Relaxed surfaces of Ta3Al (Cmcm)

Miller indices refer to the conventional cell with roughly a = 6.2 Å, b = 9.6 Å, c = 4.7 Å. A slab's termination, or an adsorbate's site, needn't be the most stable one. Unless it was free, the lattice is the bulk crystal's, which may come from another functional.

A (221) slab (10 Al and 30 Ta atoms), relaxed in r2SCAN:
40
Lattice="5.7017 0 0 2.3132 10.6914 0 0 0 24.3005" pbc="T T F"
Al 5.318 0.668 7.357
Ta 6.355 5.943 7.594
Ta 2.382 0.565 7.693
Ta 1.22 3.15 7.72
Ta 3.422 5.933 7.669
Al 5.08 8.412 7.658
Ta 2.262 8.555 7.713
Ta 4.011 3.116 7.909
Ta 6.25 10.06 9.66
Ta 2.315 4.635 9.826
Al 5.261 4.743 9.771
Ta 3.386 10.002 9.824
Ta 5.658 1.959 9.882
Ta 6.953 7.274 9.92
Ta 4.062 7.252 10.022
Al 2.719 1.86 10.071
Ta 3.967 3.45 11.995
Al 5.272 8.823 11.988
Ta 1.075 3.395 12.122
Ta 2.333 8.724 12.098
Ta 4.627 0.681 12.178
Ta 5.682 6.043 12.203
Ta 1.735 0.625 12.305
Al 2.743 5.944 12.312
Al 2.983 2.215 14.229
Ta 3.953 7.515 14.279
Ta 5.745 2.117 14.418
Ta 6.764 7.493 14.38
Ta 4.629 4.765 14.476
Al 2.754 10.024 14.529
Ta 5.7 10.132 14.475
Ta 1.765 4.708 14.64
Ta 1.69 0.96 16.392
Ta 4.481 0.926 16.581
Ta 3.319 3.511 16.608
Ta 5.753 6.212 16.587
Al 2.935 6.355 16.642
Ta 4.593 8.834 16.631
Ta 7.361 8.824 16.706
Al 6.085 3.408 16.944

A (110) slab (6 Al and 18 Ta atoms), relaxed in r2SCAN:
24
Lattice="4.6677 0 0 0 5.7017 0 0 0 29.166" pbc="T T F"
Al 1.167 0.588 7.598
Ta 1.167 3.476 7.611
Ta 3.501 5.081 8.523
Ta 3.501 2.311 8.689
Ta 1.167 1.685 10.137
Ta 1.167 4.466 10.084
Al 3.501 0.414 11.128
Ta 3.501 3.355 11.314
Ta 1.167 0.033 12.65
Al 1.167 2.961 12.805
Ta 3.501 1.741 13.775
Ta 3.501 4.628 13.885
Ta 1.167 1.074 15.28
Ta 1.167 3.961 15.391
Al 3.501 2.741 16.361
Ta 3.501 5.668 16.516
Ta 1.167 2.346 17.852
Al 1.167 5.288 18.038
Ta 3.501 4.016 19.029
Ta 3.501 1.235 19.082
Ta 1.167 3.391 20.476
Ta 1.167 0.621 20.643
Ta 3.501 2.225 21.555
Al 3.501 5.114 21.568

A (001) slab (6 Al and 18 Ta atoms), relaxed in r2SCAN:
24
Lattice="5.7017 0 0 -2.3132 5.2114 0 0 0 26.5691" pbc="T T F"
Al 2.884 1.832 7.144
Ta -1.225 4.504 7.474
Ta -0.009 1.908 7.613
Ta 1.641 4.446 7.613
Ta 1.729 0.833 9.682
Ta 3.328 3.293 9.682
Ta 4.615 0.706 9.827
Al 0.394 3.451 9.856
Al 2.948 1.79 12.042
Ta -1.247 4.518 12.098
Ta 0.024 1.927 12.178
Ta 1.637 4.408 12.178
Ta 1.751 0.804 14.391
Ta 3.364 3.285 14.391
Ta 4.635 0.693 14.472
Al 0.44 3.421 14.527
Al 2.995 1.76 16.713
Ta -1.227 4.505 16.742
Ta 0.06 1.918 16.887
Ta 1.66 4.378 16.887
Ta 1.747 0.766 18.956
Ta 3.397 3.304 18.956
Ta 4.613 0.708 19.095
Al 0.504 3.379 19.425

A (010) slab (6 Al and 18 Ta atoms), relaxed in r2SCAN:
24
Lattice="4.6677 0 0 0 6.2161 0 0 0 27.4801" pbc="T T F"
Al 3.501 0 7.316
Ta 3.501 3.108 7.689
Ta 1.167 1.46 8.039
Ta 1.167 4.756 8.039
Ta 3.501 1.487 9.959
Ta 3.501 4.729 9.959
Ta 1.167 3.108 10.245
Al 1.167 0 10.486
Al 3.501 3.108 12.211
Ta 3.501 0 12.45
Ta 1.167 1.628 12.726
Ta 1.167 4.588 12.726
Ta 3.501 1.628 14.754
Ta 3.501 4.588 14.754
Ta 1.167 0 15.03
Al 1.167 3.108 15.269
Al 3.501 0 16.994
Ta 3.501 3.108 17.235
Ta 1.167 1.487 17.522
Ta 1.167 4.729 17.522
Ta 3.501 1.46 19.442
Ta 3.501 4.756 19.442
Ta 1.167 3.108 19.791
Al 1.167 0 20.164

A (331) slab (14 Al and 42 Ta atoms), relaxed in r2SCAN:
56
Lattice="5.7017 0 0 2.3132 14.9413 0 0 0 25.828" pbc="T T F"
Ta 4.567 14.023 7.626
Al 7.42 14.04 7.615
Ta 2.934 11.572 7.844
Ta 5.713 11.539 7.942
Al 1.934 6.331 8.368
Ta 3.539 8.836 8.381
Ta 6.335 8.83 8.572
Ta 4.701 6.275 8.702
Al 5.074 3.458 9.082
Ta 2.24 3.602 9.125
Ta 0.643 0.981 9.264
Ta 3.402 0.944 9.404
Ta 3.57 13.217 9.983
Ta 6.362 13.215 10.042
Al 1.882 10.707 10.192
Ta 4.633 10.6 10.269
Ta 2.273 7.97 10.685
Ta 6.257 5.373 10.823
Al 5.039 7.896 10.88
Ta 3.384 5.341 10.986
Ta 1.226 2.649 11.485
Ta 4.018 2.623 11.565
Al 5.304 0.112 11.717
Ta 2.371 0.052 11.921
Ta 2.293 12.355 12.409
Al 5.065 12.284 12.533
Ta 6.278 9.759 12.571
Ta 3.386 9.72 12.7
Ta 1.24 7.039 13.128
Al 5.263 4.475 13.295
Ta 4.05 7 13.257
Ta 2.333 4.404 13.419
Ta 5.644 1.766 13.907
Al 2.711 1.706 14.111
Ta 3.4 14.11 14.343
Ta 6.31 14.136 14.263
Ta 6.944 11.418 14.842
Al 5.289 8.863 14.948
Ta 4.072 11.386 15.005
Ta 2.354 8.789 15.143
Al 2.744 6.052 15.636
Ta 5.695 6.159 15.559
Ta 1.057 3.542 15.845
Ta 3.966 3.544 15.786
Ta 4.613 0.874 16.424
Ta 1.67 0.837 16.564
Ta 2.387 13.157 16.703
Al 5.254 13.301 16.746
Ta 5.627 10.484 17.126
Ta 3.993 7.929 17.256
Ta 6.789 7.923 17.447
Al 2.692 10.428 17.46
Ta 4.616 5.22 17.886
Ta 1.692 5.187 17.984
Al 2.908 2.719 18.213
Ta 5.761 2.736 18.202

A (041) slab (10 Al and 30 Ta atoms), relaxed in r2SCAN:
40
Lattice="6.2161 0 0 -3.1081 10.4879 0 0 0 24.3249" pbc="T T F"
Ta 0 0.568 7.632
Al 3.108 0.631 7.632
Ta -1.613 5.729 7.727
Ta 1.613 5.729 7.727
Al 3.108 8.124 8.05
Ta 1.609 2.823 8.291
Ta 4.607 2.823 8.291
Ta 0 7.972 8.332
Ta 0 4.783 9.632
Ta -1.592 10.014 9.605
Ta 1.592 10.014 9.605
Al 3.108 4.64 9.819
Al 0 1.813 10.27
Ta -1.607 6.98 10.378
Ta 1.607 6.98 10.378
Ta 3.108 1.748 10.491
Ta 0 8.968 11.696
Ta 1.463 3.69 11.824
Ta 4.753 3.69 11.824
Al 3.108 8.832 11.871
Ta 1.463 0.667 12.501
Ta 4.753 0.667 12.501
Al 0 6.013 12.453
Ta 3.108 5.877 12.629
Ta 3.108 2.609 13.834
Ta -1.501 7.865 13.947
Ta 1.501 7.865 13.947
Al 0 2.545 14.055
Al 0 10.205 14.506
Ta 1.516 4.831 14.72
Ta 4.701 4.831 14.72
Ta 3.108 10.062 14.693
Ta 1.609 1.534 16.034
Ta 4.607 1.534 16.034
Ta 3.108 6.874 15.993
Al 0 6.721 16.275
Ta -1.495 9.116 16.598
Ta 1.495 9.116 16.598
Al 3.108 3.726 16.692
Ta 0 3.789 16.693

A (131) slab (10 Al and 30 Ta atoms), relaxed in r2SCAN:
40
Lattice="7.3686 0 0 0.3348 7.7663 0 0 0 26.1018" pbc="T T F"
Al 4.648 2.943 7.596
Ta 1.138 6.718 7.722
Ta 2.029 1.635 7.932
Ta 5.869 5.447 7.956
Ta 6.065 0.341 8.588
Ta 2.432 4.335 8.613
Al 3.689 6.908 8.81
Ta 7.094 3.057 8.895
Ta 3.885 1.679 9.915
Al 7.595 5.582 10.036
Ta 1.049 0.427 10.174
Ta 4.852 4.383 10.259
Ta 1.69 3.095 10.99
Ta 5.468 7.042 11.005
Al 6.311 1.833 11.276
Ta 2.64 5.75 11.347
Al 2.841 0.556 12.378
Ta 6.827 4.374 12.356
Ta 4.026 3.124 12.639
Ta 0.428 7.047 12.685
Ta 4.653 5.808 13.417
Ta 0.721 1.964 13.463
Ta 5.289 0.714 13.746
Al 1.906 4.532 13.724
Al 5.804 3.255 14.826
Ta 2.442 7.105 14.755
Ta 3.057 1.993 15.112
Ta 6.982 5.812 15.096
Ta 7.263 0.706 15.843
Ta 3.697 4.661 15.927
Al 4.855 7.272 16.066
Ta 0.862 3.409 16.186
Ta 5.021 2.032 17.207
Al 1.392 5.946 17.292
Ta 2.315 0.753 17.489
Ta 6.05 4.747 17.514
Ta 6.581 7.408 18.145
Ta 2.717 3.454 18.17
Ta 3.944 6.136 18.38
Al 0.098 2.146 18.506

A (111) slab (6 Al and 18 Ta atoms), relaxed in r2SCAN:
24
Lattice="5.7017 0 0 2.3132 6.9961 0 0 0 24.6622" pbc="T T F"
Ta 6.518 3.609 7.627
Ta 3.459 3.68 7.758
Al 5.162 5.92 8.475
Ta 2.336 6.074 8.506
Ta 2.268 1.621 9.222
Al 5.189 1.76 9.176
Ta 6.979 4.121 10.205
Ta 4.092 4.072 10.316
Ta 6.262 6.826 10.909
Ta 3.384 6.737 10.972
Ta 5.647 2.195 11.947
Al 2.713 2.088 11.969
Ta 2.368 4.801 12.715
Al 5.302 4.908 12.693
Ta 4.631 0.259 13.69
Ta 1.753 0.17 13.753
Ta 3.922 2.924 14.346
Ta 1.036 2.875 14.457
Ta 5.747 5.375 15.44
Al 2.826 5.236 15.486
Ta 5.679 0.922 16.156
Al 2.853 1.076 16.187
Ta 4.556 3.316 16.904
Ta 1.497 3.387 17.035

A (011) slab (10 Al and 30 Ta atoms), relaxed in r2SCAN:
40
Lattice="6.2161 0 0 0 10.6388 0 0 0 24.4848" pbc="T T F"
Ta 1.511 2.864 7.73
Ta 4.705 2.864 7.73
Al 3.108 7.773 7.699
Ta 0 7.841 7.771
Al 3.108 0.664 8.244
Ta 0 0.746 8.546
Ta 1.52 5.66 8.562
Ta 4.696 5.66 8.562
Ta 1.593 9.185 9.515
Ta 4.624 9.185 9.515
Ta 3.108 3.662 9.767
Al 0 3.522 9.874
Al 0 7.097 10.447
Ta 3.108 6.934 10.604
Ta 1.626 1.423 10.714
Ta 4.59 1.423 10.714
Ta 1.485 4.934 11.742
Ta 4.731 4.934 11.742
Ta 0 10.005 11.742
Al 3.108 9.817 11.829
Ta 0 2.682 12.743
Al 3.108 2.87 12.656
Ta 1.485 7.753 12.743
Ta 4.731 7.753 12.743
Ta 1.626 0.625 13.771
Ta 4.59 0.625 13.771
Ta 3.108 5.753 13.881
Al 0 5.59 14.038
Al 0 9.164 14.611
Ta 3.108 9.024 14.718
Ta 1.593 3.501 14.969
Ta 4.624 3.501 14.969
Ta 0 1.302 15.939
Ta 1.52 7.027 15.923
Ta 4.696 7.027 15.923
Al 3.108 1.384 16.241
Ta 0 4.846 16.714
Al 3.108 4.914 16.785
Ta 1.511 9.823 16.754
Ta 4.705 9.823 16.754

A (112) slab (10 Al and 30 Ta atoms), relaxed in r2SCAN:
40
Lattice="5.7017 0 0 -1.0753 11.4202 0 0 0 24.9803" pbc="T T F"
Ta 1.204 2.627 7.672
Ta 4.164 2.657 7.785
Al 1.845 7.307 7.893
Ta 4.693 7.315 8.094
Al 2.805 0.141 8.343
Ta 0.005 0.34 8.63
Ta 0.442 5.025 8.927
Ta 3.347 5.026 9.047
Ta 0.515 9.293 9.541
Ta 3.468 9.342 9.515
Ta 2.406 2.513 10.024
Al 5.367 2.654 10.161
Ta 2.249 7.016 10.637
Al 5.031 6.85 10.712
Ta 4.026 0.254 11.013
Ta 1.108 0.16 11.174
Ta 1.254 4.605 11.722
Ta 4.068 4.516 11.788
Al 1.811 9.354 12.139
Ta 4.597 9.194 12.152
Al 2.815 2.066 12.841
Ta 0.03 2.226 12.829
Ta 0.558 6.904 13.192
Ta 3.373 6.815 13.258
Ta 3.518 11.26 13.806
Ta 0.6 11.166 13.967
Ta 2.377 4.404 14.343
Al -0.405 4.57 14.269
Al -0.74 8.766 14.819
Ta 2.22 8.907 14.957
Ta 4.111 2.128 15.44
Ta 1.158 2.078 15.465
Ta 1.28 6.395 15.933
Ta 4.185 6.395 16.053
Ta 4.621 11.08 16.35
Al 1.821 11.279 16.637
Ta -0.067 4.106 16.887
Al 2.782 4.114 17.087
Ta 0.463 8.763 17.196
Ta 3.423 8.793 17.309

A (113) slab (14 Al and 42 Ta atoms), relaxed in r2SCAN:
56
Lattice="5.7017 0 0 1.2379 16.316 0 0 0 25.0615" pbc="T T F"
Al 5.294 2.788 7.488
Ta 2.38 2.732 7.761
Ta 3.502 9.561 8.059
Ta 0.752 9.497 8.166
Ta 1.12 0.382 8.354
Ta 3.951 0.46 8.424
Al 5.11 6.946 8.441
Al 4.073 14.197 8.627
Ta 2.313 7.138 8.732
Ta 1.194 14.266 9.078
Ta 1.156 4.635 9.34
Ta 3.916 4.542 9.362
Ta 5.626 11.724 9.648
Ta 2.746 11.793 9.639
Ta 5.67 2.203 10.18
Al 2.731 2.006 10.311
Ta 4.705 9.111 10.367
Al 1.975 9.251 10.511
Ta 2.981 15.831 10.92
Ta 5.877 16.001 10.97
Ta 0.636 6.767 11.097
Ta 3.414 6.642 11.229
Ta 4.546 13.449 11.444
Al 1.626 13.41 11.668
Al 5.202 4.319 11.948
Ta 2.283 4.167 11.962
Ta 6.358 10.911 12.297
Ta 3.538 10.99 12.307
Ta 1.089 1.668 12.755
Ta 3.97 1.747 12.764
Al 5.126 8.339 13.114
Ta 2.344 8.491 13.1
Al 4.238 15.564 13.393
Ta 1.319 15.525 13.617
Ta 1.212 6.016 13.832
Ta 3.99 5.89 13.965
Ta 5.689 12.973 14.091
Ta 2.884 13.143 14.141
Al 2.652 3.407 14.551
Ta 5.623 3.547 14.694
Al 1.895 10.651 14.751
Ta 4.658 10.454 14.882
Ta 1.88 0.865 15.423
Ta 4.702 0.934 15.413
Ta 3.47 8.023 15.722
Ta 0.71 8.115 15.7
Ta 4.671 14.708 15.984
Ta 2.314 5.52 16.33
Al 1.792 14.777 16.434
Al 5.218 5.712 16.621
Ta 6.377 12.198 16.637
Ta 3.507 12.275 16.707
Ta 3.874 3.161 16.896
Ta 1.125 3.097 17.002
Ta 2.246 9.926 17.301
Al 5.034 9.87 17.574

A (121) slab (14 Al and 42 Ta atoms), relaxed in r2SCAN:
56
Lattice="7.7735 0 0 2.168 12.1294 0 0 0 25.2992" pbc="T T F"
Ta 0.596 0.561 7.7
Al 7.096 3.173 7.783
Ta 9.544 10.22 8.246
Ta 4.556 4.148 8.314
Ta 5.769 0.776 8.391
Ta 3.199 6.837 8.582
Al 3.178 1.775 8.745
Ta 1.888 4.462 9.029
Ta 8.339 7.755 8.985
Al 6.885 10.339 9.089
Ta 6.885 5.283 9.522
Ta 4.202 11.29 9.591
Ta 5.513 7.931 9.727
Ta 0.632 2 9.897
Al 2.904 8.971 10.34
Ta 5.664 2.759 10.417
Ta 9.278 11.688 10.511
Al 4.334 5.437 10.68
Ta 4.375 0.289 10.995
Ta 1.7 6.395 11.07
Ta 2.975 3.097 11.253
Ta 8.078 9.202 11.346
Al 8.129 4.078 11.73
Ta 5.354 9.924 11.82
Ta 6.762 6.786 11.941
Al 1.813 0.509 12.089
Ta 6.97 1.507 12.546
Ta 4.061 7.521 12.464
Ta 5.563 4.287 12.835
Ta 2.654 10.301 12.753
Al 7.812 11.299 13.211
Ta 2.862 5.022 13.359
Ta 4.27 1.884 13.479
Al 1.496 7.729 13.57
Ta 1.546 2.605 13.953
Ta 6.649 8.711 14.046
Ta 7.924 5.412 14.229
Ta 5.249 11.519 14.304
Al 5.29 6.371 14.619
Ta 0.346 0.12 14.788
Ta 3.96 9.049 14.882
Al 6.72 2.837 14.959
Ta 8.992 9.807 15.403
Ta 4.111 3.876 15.572
Ta 5.422 0.517 15.708
Ta 2.739 6.525 15.777
Al 2.74 1.469 16.21
Ta 1.285 4.053 16.315
Ta 7.736 7.346 16.27
Al 6.446 10.032 16.554
Ta 6.426 4.971 16.718
Ta 3.855 11.031 16.908
Ta 5.068 7.66 16.985
Ta 7.853 1.588 17.053
Al 2.529 8.635 17.517
Ta 9.029 11.246 17.6
